Relaxed surfaces of CdPbI4 (I41/a)

Miller indices refer to the conventional cell with roughly a = 7.5 Å, c = 16.2 Å. A slab's termination, or an adsorbate's site, needn't be the most stable one. Unless it was free, the lattice is the bulk crystal's, which may come from another functional.

A (211) slab (8 Cd, 32 I and 8 Pb atoms), relaxed in r2SCAN+rVV10 with the first 20 atoms held:
48
Lattice="9.7809 0 0 1.059 14.4322 0 0 0 27.585" pbc="T T F"
I 3.468 1.238 11.726
Cd 0.992 2.57 11.728
I 6.789 3.764 11.904
I 9.976 9.111 11.988
I 0.864 5.321 12.294
I 4.051 10.668 12.378
Cd 9.848 11.863 12.554
I 7.372 13.195 12.555
Pb 7.865 6.724 13.38
I 9.331 1.36 13.817
I 4.417 6.948 13.768
Pb 5.882 1.584 14.205
I 7.434 9.545 15.03
Cd 4.958 10.877 15.031
I 0.974 12.072 15.207
I 3.102 2.987 15.291
I 4.83 13.629 15.597
I 6.958 4.544 15.681
Cd 2.975 5.738 15.857
I 10.279 7.07 15.859
I 3.48 13.841 7.2
Pb 10.334 14.269 8.086
I 0.623 7.241 8.246
I 6.037 0.834 8.374
I 3.698 9.884 8.443
I 7.875 11.418 8.495
I 3.677 4.955 8.688
I 9.869 2.641 9.047
Cd 8.575 8.92 9.414
Pb 4.932 12.404 9.671
Cd 5.058 2.914 9.903
Pb 2.988 7.54 10.43
I 6.462 7.472 10.51
I 1.656 13.146 10.648
I 3.37 9.594 16.937
I 7.285 0.836 17.075
Pb 0.979 0.768 17.155
Cd 8.689 5.393 17.682
Pb 9.874 10.336 17.914
Cd 6.231 13.82 18.171
I 3.878 5.667 18.538
I 0.289 3.353 18.897
I 6.931 11.322 19.09
I 1.327 12.856 19.142
I 7.71 7.473 19.211
I 3.343 1.067 19.339
Pb 4.472 8.471 19.499
I 1.546 8.899 20.385

A (211) slab (8 Cd, 32 I and 8 Pb atoms), relaxed in r2SCAN+rVV10 with the first 16 atoms held:
48
Lattice="9.7809 0 0 1.059 14.4322 0 0 0 27.3279" pbc="T T F"
Pb 0.992 0.599 11.599
I 7.324 0.824 11.988
I 3.516 9.668 12.037
Pb 9.848 9.892 12.425
I 0.561 3.421 13.25
Cd 7.865 4.753 13.251
I 3.881 5.948 13.427
I 7.069 11.295 13.511
I 7.737 7.505 13.817
I 1.144 12.852 13.901
I 3.406 0.946 14.078
Cd 6.941 14.046 14.077
Pb 4.958 8.907 14.903
I 6.423 3.543 15.34
I 1.509 9.132 15.291
Pb 2.975 3.768 15.729
I 8.468 5.398 6.713
I 7.043 13.6 7.1
I 3.626 11.066 7.161
I 4.375 7.134 8.535
Cd 9.319 13.498 8.511
I 9.389 1.579 8.739
Pb 7.64 6.874 9.018
Cd 4.669 10.06 9.415
Pb 5.459 1.362 9.474
I 7.479 10.177 9.702
I 2.88 3.148 9.932
I 1.118 12.021 10.15
I 4.738 13.59 10.509
I 6.723 4.408 10.721
Cd 3.218 5.847 10.722
I 0.609 7.071 10.764
I 4.416 11.728 16.563
Cd 1.807 12.952 16.606
I 8.083 14.392 16.607
I 10.068 5.209 16.818
I 3.908 6.779 17.178
I 1.087 1.22 17.396
I 7.327 8.623 17.626
Pb 8.288 3.005 17.854
Cd 10.137 8.74 17.913
Pb 7.166 11.926 18.31
I 4.359 2.788 18.589
Cd 5.487 5.301 18.817
I 10.431 11.666 18.793
I 7.763 5.2 20.228
I 1.399 7.734 20.167
I 6.338 13.401 20.615

A (103) slab (6 Cd, 24 I and 6 Pb atoms), relaxed in r2SCAN+rVV10 with the first 12 atoms held:
36
Lattice="7.5413 0 0 -3.7707 13.9711 0 0 0 26.5912" pbc="T T F"
Pb -1.885 11.474 11.636
I 3.227 13.701 11.752
I 3.921 8.685 11.927
Cd 1.885 2.962 12.742
I 3.227 0.492 12.803
I 3.921 4.871 13.089
I -0.15 6.513 13.502
Cd 1.885 8.421 13.849
I 0.544 10.892 13.788
I -0.15 2.698 14.664
I 4.314 11.653 14.839
Pb 1.885 13.88 14.955
I 7.221 0.987 7.129
I -1.064 5.448 7.122
Pb 1.295 3.589 7.752
I 2.816 6.667 8.173
I 3.574 11.094 8.481
I -0.545 12.875 8.994
Cd 2.1 13.617 9.185
I 4.055 2.781 9.404
Cd 2.172 9.014 9.616
Pb 5.14 5.551 9.981
I -0.521 8.872 9.965
I 0.224 3.625 10.569
I 3.547 7.759 16.022
I 4.292 2.511 16.626
Pb -1.37 5.833 16.611
Cd 1.599 2.369 16.976
I -0.284 8.602 17.188
Cd -2.1 11.737 17.406
I 0.545 12.479 17.597
I 0.196 0.289 18.11
I 0.954 4.716 18.418
Pb 2.476 7.794 18.839
I 4.835 5.935 19.469
I 4.091 10.396 19.462

A (101) slab (4 Cd, 16 I and 4 Pb atoms), relaxed in r2SCAN+rVV10 with the first 8 atoms held:
24
Lattice="7.5413 0 0 -3.7707 9.0248 0 0 0 27.6777" pbc="T T F"
I 4.314 6.135 11.718
I 0.544 7.314 12.26
Cd 5.656 4.012 12.982
I 3.62 2.178 13.616
I 0.15 0.545 14.062
Cd 1.885 7.736 14.695
I -0.544 4.434 15.417
I 3.227 5.613 15.96
I 0.262 3.887 7.062
I -0.832 7.425 8.54
Cd 6.224 2.498 8.838
I 3.138 8.787 8.97
I 3.536 2.654 9.304
Pb 1.505 5.751 9.453
Pb -1.886 8.983 11.046
I 0.229 3.347 11.224
I -0.229 8.401 16.454
Pb 1.886 2.765 16.632
Pb -1.505 5.997 18.225
I 0.234 0.069 18.373
I 4.403 2.961 18.708
Cd 5.088 0.225 18.84
I 0.832 4.323 19.138
I -0.262 7.861 20.616

A (001) slab (4 Cd, 16 I and 4 Pb atoms), relaxed in r2SCAN+rVV10:
24
Lattice="7.5413 0 0 0 7.5413 0 0 0 29.5207" pbc="T T F"
I 2.235 0.132 7.138
I 5.306 3.639 7.138
Cd 3.771 5.656 8.321
Pb 0 1.885 8.88
I 1.812 4.323 9.961
I 5.729 6.989 9.961
I 1.739 0.542 11.338
I 5.803 3.229 11.338
Pb 0 5.656 12.635
Cd 3.771 1.885 12.761
I 2.414 3.936 14.102
I 5.127 7.376 14.102
I 6.185 3.936 15.419
I 1.356 7.376 15.419
Cd 0 1.885 16.76
Pb 3.771 5.656 16.886
I 5.509 0.542 18.183
I 2.032 3.229 18.183
I 5.583 4.323 19.559
I 1.958 6.989 19.559
Pb 3.771 1.885 20.641
Cd 0 5.656 21.199
I 6.006 0.132 22.383
I 1.535 3.639 22.383

A (112) slab (6 Cd, 24 I and 6 Pb atoms), relaxed in r2SCAN+rVV10 with the first 12 atoms held:
36
Lattice="9.7809 0 0 0 10.6651 0 0 0 26.7696" pbc="T T F"
I 4.301 4.49 11.68
I 3.997 8.841 12.146
I 0.614 1.055 12.21
I 0.079 6.944 13.032
Cd 6.412 1.333 13.385
Pb 1.521 3.999 13.385
Pb 6.412 6.666 13.385
Cd 1.521 9.332 13.385
I 7.853 3.721 13.737
I 3.935 1.824 14.623
I 7.318 9.61 14.56
I 3.632 6.175 15.089
I 6.881 10.053 6.976
I 7.015 3.762 7.56
I 3.622 6.422 7.665
I 3.075 1.638 8.191
Pb 8.579 1.33 8.601
Cd 4.477 3.997 8.844
Pb 4.415 9.306 8.911
I 0.948 9.151 8.976
Cd 9.644 6.863 9.976
I 0.545 4.219 10.057
I 6.869 7.231 10.192
I 6.325 0.97 10.616
I 1.608 9.695 16.154
I 1.064 3.434 16.578
I 7.387 6.446 16.712
Cd 8.07 3.802 16.793
I 6.985 1.514 17.794
Pb 3.517 1.359 17.858
Cd 3.455 6.668 17.925
Pb 9.134 9.336 18.168
I 4.857 9.027 18.579
I 4.31 4.243 19.105
I 0.917 6.903 19.21
I 1.051 0.612 19.793

A (110) slab (4 Cd, 16 I and 4 Pb atoms), relaxed in r2SCAN+rVV10 with the first 12 atoms held:
24
Lattice="9.7809 0 0 -3.9663 8.9406 0 0 0 23.4003" pbc="T T F"
I 7.463 2.766 9.876
I 1.538 1.175 10.089
Cd 7.336 0 10.367
Pb 0.462 4.47 10.367
I 3.911 4.823 10.645
I 0.893 7.702 10.858
I -1.952 5.709 12.543
I 4.811 8.588 12.755
Pb 2.445 0 13.033
Cd 5.353 4.47 13.033
I 1.369 3.295 13.311
I 5.225 1.704 13.524
I 4.828 1.367 6.921
I 1.766 4.43 7.378
Pb 4.729 4.72 7.76
I 4.295 7.88 7.937
I -1.704 6.127 8.166
Cd -0.689 8.677 8.424
Cd -0.37 4.734 14.976
I 0.645 7.284 15.234
I 4.427 5.531 15.463
Pb 3.993 8.691 15.64
I 1.141 0.04 16.023
I 7.861 3.104 16.479

A (121) slab (8 Cd, 32 I and 8 Pb atoms), relaxed in r2SCAN+rVV10 with the first 20 atoms held:
48
Lattice="9.7809 0 0 -1.059 14.4322 0 0 0 26.808" pbc="T T F"
I 3.352 2.459 11.206
Pb 5.353 8.587 11.339
I 2.573 6.822 11.513
I 8.801 9.017 11.468
I 7.208 1.059 11.991
I -0.079 13.296 12.037
Pb 3.369 13.726 12.165
I 6.429 5.422 12.298
I 2.938 10.542 12.903
Cd 2.445 4.433 12.991
Cd 0.462 9.572 13.817
I -0.031 3.464 13.905
I 6.259 8.583 14.509
Pb 9.319 0.279 14.643
I 2.986 0.709 14.771
I 5.48 12.946 14.817
I 3.887 4.988 15.34
I 0.334 7.184 15.295
Pb 7.336 5.418 15.469
I -0.445 11.547 15.602
I 1.747 5.486 6.775
I 5.444 3.262 7.918
I -0.72 11.007 7.886
I 9.214 0.802 7.991
Pb 2.06 2.865 8.298
I 3.277 9.1 8.507
I 6.813 7.322 8.625
Cd 1.878 11.386 8.714
I 2.822 13.92 8.877
Pb 0.117 7.179 9.041
Cd 8.113 13.075 9.699
I -0.253 4.244 10.037
Cd 6.678 3.369 10.358
I 5.785 11.77 10.631
I 6.903 2.235 16.177
Cd 6.01 10.637 16.45
I 3.16 9.762 16.771
Cd 4.575 0.931 17.109
Pb 2.79 6.826 17.767
I 0.085 0.086 17.931
Cd 1.029 2.62 18.094
I 5.875 6.683 18.183
I 9.412 4.905 18.301
Pb 0.848 11.14 18.51
I 3.475 13.204 18.817
I 3.627 2.999 18.922
I 7.244 10.744 18.89
I 1.16 8.52 20.033

A (114) slab (8 Cd, 32 I and 8 Pb atoms), relaxed in r2SCAN+rVV10 with the first 24 atoms held:
48
Lattice="10.6651 0 0 5.3325 13.4526 0 0 0 25.7956" pbc="T T F"
Pb 3.999 3.076 10.46
Cd 9.332 3.076 10.46
I 9.61 7.224 10.676
I 8.841 0.329 10.805
I 9.823 13.341 11.144
I 6.944 4.319 11.272
I 3.721 6.446 11.274
I 6.175 10.877 11.401
I 12.489 10.436 11.74
I 11.72 3.541 11.87
Pb 6.666 7.689 12.085
Cd 11.998 7.689 12.085
Cd 9.332 12.301 13.71
Pb 14.664 12.301 13.71
I 4.277 2.996 13.926
I 8.841 9.554 14.055
I 4.49 9.113 14.394
I 1.611 0.092 14.522
I 9.054 2.218 14.524
I 11.507 6.649 14.651
I 7.156 6.208 14.99
I 11.72 12.766 15.12
Cd 6.666 3.461 15.335
Pb 11.998 3.461 15.335
I 14.915 11.622 7.31
I 3.484 4.421 7.503
Pb 9.427 7.343 7.665
I 12.333 8.614 7.658
I 9.679 4.241 7.863
I 9.061 10.783 7.859
I 6.111 1.622 8.02
Cd 3.767 6.964 8.344
I 1.744 1.266 8.629
I 6.338 7.981 8.57
Cd 6.62 12.001 8.79
Pb 12.105 12.288 8.853
Pb 9.225 7.702 16.943
Cd 4.045 7.989 17.006
I 3.589 5.271 17.167
I 14.992 12.009 17.225
Cd 6.898 13.026 17.452
I 9.887 4.915 17.775
I 6.319 2.296 17.933
I 12.269 9.207 17.937
I 8.997 11.376 18.138
Pb 11.903 12.647 18.131
I 1.848 2.116 18.293
I 6.416 8.369 18.486

A (123) slab (8 Cd, 32 I and 8 Pb atoms), relaxed in r2SCAN+rVV10 with the first 16 atoms held:
48
Lattice="9.7809 0 0 -2.9073 16.6105 0 0 0 25.8622" pbc="T T F"
Cd 2.975 0.521 11.137
I 0.195 5.643 11.476
I 7.737 9.441 11.516
Cd 4.958 14.563 11.855
I 0.498 1.327 12.198
I 3.516 12.168 12.158
Pb 0.067 11.995 12.572
I 0.974 15.147 12.912
I 4.051 6.275 12.95
Pb 4.958 9.427 13.29
I 7.434 3.486 13.664
I 1.509 9.254 13.704
Cd 0.067 6.86 14.007
I 7.069 11.981 14.346
I 4.83 15.78 14.386
Cd 4.958 4.292 14.725
I 7.039 10.126 7.343
I 4.606 13.323 7.69
I 0.763 7.529 7.781
Pb -1.877 13.182 7.974
I 0.62 3.216 8.391
I -0.258 15.985 8.542
Cd 8.052 8.058 8.981
I 6.533 5.701 9.086
Cd 3.542 11.354 9.239
I 0.67 11.622 9.282
Pb 2.439 5.412 9.427
I 3.966 8.785 10.087
I 4.073 16.517 10.084
Pb 7.929 3.022 10.496
I 4.355 2.912 10.763
I 7.395 13.528 10.913
I 7.411 7.895 14.949
I 3.577 1.9 15.099
Pb 0.004 1.791 15.366
I 0.952 4.906 15.778
I 1.059 12.638 15.775
Pb 2.586 16.011 16.435
I 4.355 9.801 16.58
Cd 1.483 10.069 16.623
I -1.508 15.722 16.777
Cd 6.754 13.365 16.881
I 5.283 5.438 17.321
I 7.312 1.596 17.471
Pb 6.903 8.241 17.888
I 4.262 13.894 18.081
I 0.419 8.099 18.172
I 7.767 11.297 18.519
